Relaxed structures from a DFT study of the midpoint of the slip by 1/2[1-11] on (110) in a random bcc W0.75V0.25 alloy

They can include metastable forms and reference structures, such as a clean host or a free molecule. Learned potentials proposed many of the starting structures, and made any amorphous part.

The alloy (18 V and 54 W atoms), relaxed in r2SCAN with the slip held at 50% of its length:
72
Lattice="7.2147 -5.1016 0 1.8037 10.2032 0 0.4509 -1.2754 13.4297" pbc="T T T"
W 1.775 -1.295 1.064
W 4.502 -1.245 1.071
W 7.216 -1.227 1.063
W 0.903 1.272 1.128
V 3.616 1.283 1.059
V 6.318 1.284 1.071
W 2.712 3.844 1.069
W 5.428 3.788 1.096
V 8.114 3.798 1.063
W 1.776 6.379 1.078
W 4.509 6.358 1.098
W 5.413 -3.845 1.163
W 4.99 1.277 3.411
V 7.644 1.285 3.445
W 2.217 8.954 3.442
V 6.739 -3.829 3.514
W 3.153 -1.307 3.46
W 5.866 -1.313 3.46
W 2.265 1.292 3.455
W 1.361 3.833 3.469
W 4.076 3.818 3.498
W 6.775 3.849 3.465
W 3.142 6.386 3.458
V 5.878 6.357 3.514
W 4.957 -2.585 5.69
W 7.676 -2.56 5.673
W 1.337 0.005 5.671
W 4.058 0.013 5.677
W 6.766 0.027 5.656
V 3.18 2.551 5.684
V 5.856 2.555 5.679
W 8.539 2.556 5.664
W 2.275 5.104 5.701
W 4.981 5.09 5.711
V 7.65 5.102 5.682
W 4.054 7.632 5.702
W 6.745 -3.835 7.877
W 3.154 -1.298 7.914
W 5.855 -1.27 7.887
W 2.272 1.282 7.883
W 4.955 1.302 7.878
W 7.677 1.289 7.881
W 1.386 3.835 7.883
V 4.071 3.842 7.882
W 6.734 3.848 7.866
V 3.181 6.364 7.908
V 5.839 6.367 7.898
W 2.253 8.907 7.883
W 4.926 -2.547 10.081
W 7.667 -2.549 10.1
W 1.367 -0.02 10.094
V 4.056 0.002 10.087
W 6.768 0.009 10.098
W 8.596 2.54 10.102
W 3.174 2.568 10.097
W 5.847 2.574 10.092
W 2.301 5.109 10.106
V 4.944 5.114 10.091
W 7.637 5.102 10.083
V 4.064 7.637 10.091
W 6.757 -3.828 12.308
W 3.154 -1.271 12.28
W 5.867 -1.257 12.295
W 2.262 1.29 12.293
W 4.954 1.276 12.302
W 7.691 1.26 12.325
V 1.367 3.842 12.297
V 4.052 3.838 12.296
W 6.751 3.822 12.312
V 3.162 6.359 12.285
W 5.824 6.359 12.282
W 2.257 8.905 12.316

The alloy (18 V and 54 W atoms), relaxed in r2SCAN with the slip held at 50% of its length:
72
Lattice="7.2147 -5.1016 0 1.8037 10.2032 0 -0.4509 1.2754 13.4337" pbc="T T T"
W 4.503 -1.276 1.088
W 7.211 -1.252 1.077
W 0.901 1.281 1.079
V 3.617 1.271 1.064
V 6.325 1.276 1.077
W 2.714 3.838 1.063
W 5.425 3.804 1.087
V 8.11 3.808 1.082
W 1.787 6.386 1.06
W 4.495 6.372 1.087
W 7.209 6.374 1.107
W 3.594 8.92 1.066
V 6.286 -2.553 3.307
W 2.713 -0.015 3.274
W 5.421 -0.011 3.274
W 4.531 2.513 3.262
W 1.796 2.552 3.275
V 7.221 2.552 3.26
W 0.903 5.134 3.319
W 6.306 5.089 3.329
W 2.695 7.668 3.294
V 5.428 7.655 3.316
W 1.779 10.216 3.286
W 3.617 5.108 3.37
W 0.429 2.546 5.643
W 5.867 2.592 5.644
V 4.942 -2.553 5.654
W 1.354 -0.048 5.7
W 4.052 -0.034 5.683
W 6.776 0.002 5.678
W 3.152 2.579 5.676
V 2.279 5.119 5.712
V 4.945 5.117 5.717
W 7.649 5.116 5.685
W 1.369 7.634 5.67
W 4.086 7.62 5.677
W 6.763 -3.842 7.893
V 3.138 -1.289 7.905
W 5.839 -1.284 7.88
W 2.252 1.251 7.918
W 4.955 1.282 7.897
W 7.702 1.29 7.894
W 1.363 3.832 7.892
W 4.05 3.848 7.896
W 6.776 3.837 7.893
V 3.169 6.393 7.899
W 5.83 6.402 7.876
V 2.286 8.913 7.914
W 4.932 -2.549 10.092
V 1.36 -0.016 10.094
W 4.025 0.005 10.092
W 6.765 0.003 10.112
W 0.467 2.53 10.101
V 3.154 2.551 10.098
W 5.866 2.558 10.114
W 2.272 5.12 10.109
W 4.946 5.124 10.105
W 7.694 5.089 10.112
W 1.397 7.66 10.118
V 4.04 7.666 10.096
W 6.766 -3.854 12.317
W 3.116 -1.288 12.285
W 5.858 -1.273 12.309
W 2.255 1.277 12.29
W 4.965 1.29 12.315
V 7.678 1.287 12.315
W 1.365 3.845 12.3
W 4.056 3.827 12.314
W 6.789 3.808 12.34
V 3.148 6.391 12.308
W 5.846 6.374 12.317
V 2.257 8.91 12.302

The alloy (18 V and 54 W atoms), relaxed in r2SCAN with the slip held at 50% of its length:
72
Lattice="7.2147 -5.1016 0 1.8037 10.2032 0 1.3528 0 13.4323" pbc="T T T"
W 4.499 -1.274 1.1
W 7.207 -1.258 1.081
W 0.909 1.278 1.096
V 3.619 1.274 1.082
V 6.315 1.279 1.087
W 2.716 3.831 1.064
W 5.43 3.802 1.096
V 8.112 3.811 1.097
W 1.784 6.391 1.061
W 4.496 6.372 1.088
W 7.213 6.372 1.118
W 3.592 8.922 1.08
V 6.297 -2.549 3.296
W 2.716 -0.018 3.286
W 5.412 -0.007 3.273
W 8.11 0.015 3.272
W 4.524 2.544 3.285
W 1.809 2.555 3.289
V 7.206 2.56 3.276
W 3.621 5.095 3.319
W 6.314 5.107 3.327
W 8.995 5.106 3.291
V 5.42 7.642 3.308
W 2.7 7.654 3.29
W 4.52 -1.317 5.525
W 7.224 -1.287 5.478
W 0.876 1.275 5.497
W 3.604 1.294 5.516
W 6.318 1.312 5.479
V 2.724 3.825 5.488
V 5.411 3.847 5.523
W 8.063 3.831 5.501
W 1.817 6.356 5.492
V 7.214 6.403 5.509
W 3.603 8.898 5.54
W 4.545 6.357 5.58
V 4.919 -2.575 7.899
W 7.63 -2.551 7.891
W 1.366 -0.027 7.905
W 4.056 -0.039 7.916
W 6.754 0.005 7.884
W 3.162 2.564 7.883
W 5.858 2.577 7.868
W 8.605 2.564 7.886
W 2.299 5.112 7.868
V 4.963 5.126 7.905
W 7.624 5.14 7.862
V 4.102 7.636 7.938
W 6.732 -3.822 10.102
V 3.168 -1.295 10.114
W 5.83 -1.268 10.103
W 8.571 -1.267 10.12
W 2.269 1.256 10.113
V 4.957 1.277 10.106
W 7.669 1.283 10.111
W 4.077 3.843 10.112
W 6.746 3.847 10.104
W 9.495 3.813 10.121
W 3.202 6.38 10.128
V 5.844 6.391 10.111
W 4.921 -2.562 12.299
W 7.662 -2.549 12.32
W 1.354 -0.027 12.328
W 4.059 0.003 12.305
W 6.769 0.016 12.326
W 8.59 2.532 12.346
W 3.169 2.568 12.31
W 5.862 2.55 12.32
V 2.265 5.112 12.317
V 4.955 5.115 12.312
W 7.649 5.097 12.325
V 4.058 7.638 12.309

The alloy (18 V and 54 W atoms), relaxed in r2SCAN with the slip held at 50% of its length:
72
Lattice="7.2147 -5.1016 0 1.8037 10.2032 0 -1.3528 0 13.4294" pbc="T T T"
W 5.41 -3.832 1.121
W 1.788 -1.281 1.084
W 4.501 -1.276 1.11
W 7.206 -1.258 1.1
W 0.908 1.279 1.106
V 3.62 1.274 1.099
V 6.315 1.281 1.105
W 2.715 3.831 1.085
W 5.432 3.803 1.108
V 8.111 3.812 1.096
W 1.782 6.391 1.075
W 4.496 6.371 1.093
V 3.614 -2.562 3.306
V 6.303 -2.551 3.308
W -0.022 0.004 3.297
W 2.709 -0.013 3.287
W 5.414 -0.008 3.285
W 4.526 2.544 3.301
W 1.804 2.559 3.308
V 7.213 2.556 3.297
W 0.898 5.119 3.299
W 3.617 5.097 3.329
W 6.321 5.101 3.325
W 2.693 7.655 3.291
V 5.399 -3.822 5.489
W 1.805 -1.295 5.52
W 4.509 -1.304 5.49
W 7.225 -1.289 5.495
W 0.884 1.277 5.509
W 3.602 1.295 5.507
W 6.323 1.298 5.488
V 2.712 3.829 5.516
V 5.403 3.835 5.498
W 8.098 3.825 5.505
W 1.828 6.371 5.529
W 4.523 6.368 5.523
V 3.598 -2.558 7.686
W 6.271 -2.578 7.711
W -0.022 -0.039 7.744
W 2.706 -0.014 7.747
W 5.415 -0.005 7.702
W 4.517 2.6 7.696
W 7.241 2.555 7.724
W 0.946 5.11 7.731
V 3.619 5.136 7.721
W 6.268 5.122 7.691
W 1.81 2.56 7.756
V 2.736 7.642 7.786
W 3.115 -1.275 10.077
W 5.866 -1.262 10.126
W -0.425 1.255 10.109
V 2.253 1.273 10.131
W 4.955 1.282 10.109
W 1.368 3.838 10.144
W 6.801 3.826 10.111
W 4.054 3.858 10.076
W 0.481 6.384 10.149
V 3.139 6.382 10.084
W 5.839 6.389 10.055
V 2.26 8.895 10.103
W 4.954 -2.548 12.319
W 1.359 -0.001 12.311
W 4.063 0.019 12.341
V 6.767 0.01 12.344
W 5.879 2.537 12.349
W 0.465 2.563 12.333
W 3.158 2.552 12.334
V 2.253 5.115 12.321
W 4.944 5.102 12.317
W 7.667 5.074 12.325
V 1.354 7.633 12.315
W 4.022 7.64 12.294

The alloy (18 V and 54 W atoms), relaxed in r2SCAN with the slip held at 50% of its length:
72
Lattice="7.2147 -5.1016 0 1.8037 10.2032 0 0.4509 -1.2754 13.4274" pbc="T T T"
W 5.415 -3.83 1.121
W 1.787 -1.282 1.087
W 4.495 -1.272 1.114
W 7.204 -1.263 1.109
W 0.908 1.28 1.103
V 3.616 1.281 1.105
V 6.313 1.282 1.118
W 2.714 3.829 1.098
W 5.434 3.801 1.123
V 8.117 3.806 1.109
W 1.782 6.389 1.095
W 4.499 6.374 1.107
W 7.193 -5.095 3.299
V 3.617 -2.563 3.312
V 6.301 -2.551 3.309
W 2.71 -0.015 3.295
W 5.411 -0.009 3.296
W 8.111 0.017 3.314
W 4.525 2.545 3.316
W 1.805 2.559 3.317
V 7.209 2.557 3.307
W 3.619 5.096 3.345
W 6.321 5.103 3.334
W 2.696 7.654 3.302
V 5.397 -3.823 5.501
W 1.808 -1.296 5.522
W 4.514 -1.309 5.502
W 7.222 -1.283 5.502
W 0.882 1.28 5.501
W 3.605 1.29 5.519
W 6.319 1.301 5.504
V 2.718 3.832 5.531
V 5.4 3.83 5.524
W 8.091 3.826 5.504
W 1.825 6.375 5.538
W 4.529 6.365 5.535
W 7.21 -5.121 7.702
V 3.589 -2.562 7.71
W 6.297 -2.559 7.706
W 2.707 -0.028 7.732
W 5.411 0.003 7.722
W 8.152 0.002 7.735
W 1.821 2.561 7.72
W 4.501 2.583 7.726
W 7.222 2.564 7.726
V 3.615 5.119 7.723
W 6.274 5.126 7.698
V 2.735 7.64 7.734
W 5.373 -3.811 9.907
V 1.817 -1.302 9.887
W 4.471 -1.279 9.924
W 0.936 1.235 9.927
V 3.61 1.269 9.916
W 8.143 3.831 9.929
V 4.486 6.398 9.92
W 7.228 -1.285 9.975
W 6.3 1.292 9.957
W 2.723 3.821 10
W 5.38 3.873 9.969
W 1.863 6.394 9.957
W 6.761 -3.824 12.307
W 3.143 -1.263 12.294
W 5.874 -1.243 12.344
W 7.702 1.245 12.344
W 2.268 1.324 12.298
W 4.947 1.283 12.321
W 6.754 3.796 12.336
V 3.16 6.351 12.312
W 5.818 6.356 12.277
W 2.265 8.89 12.29
V 1.364 3.845 12.362
V 4.042 3.834 12.353
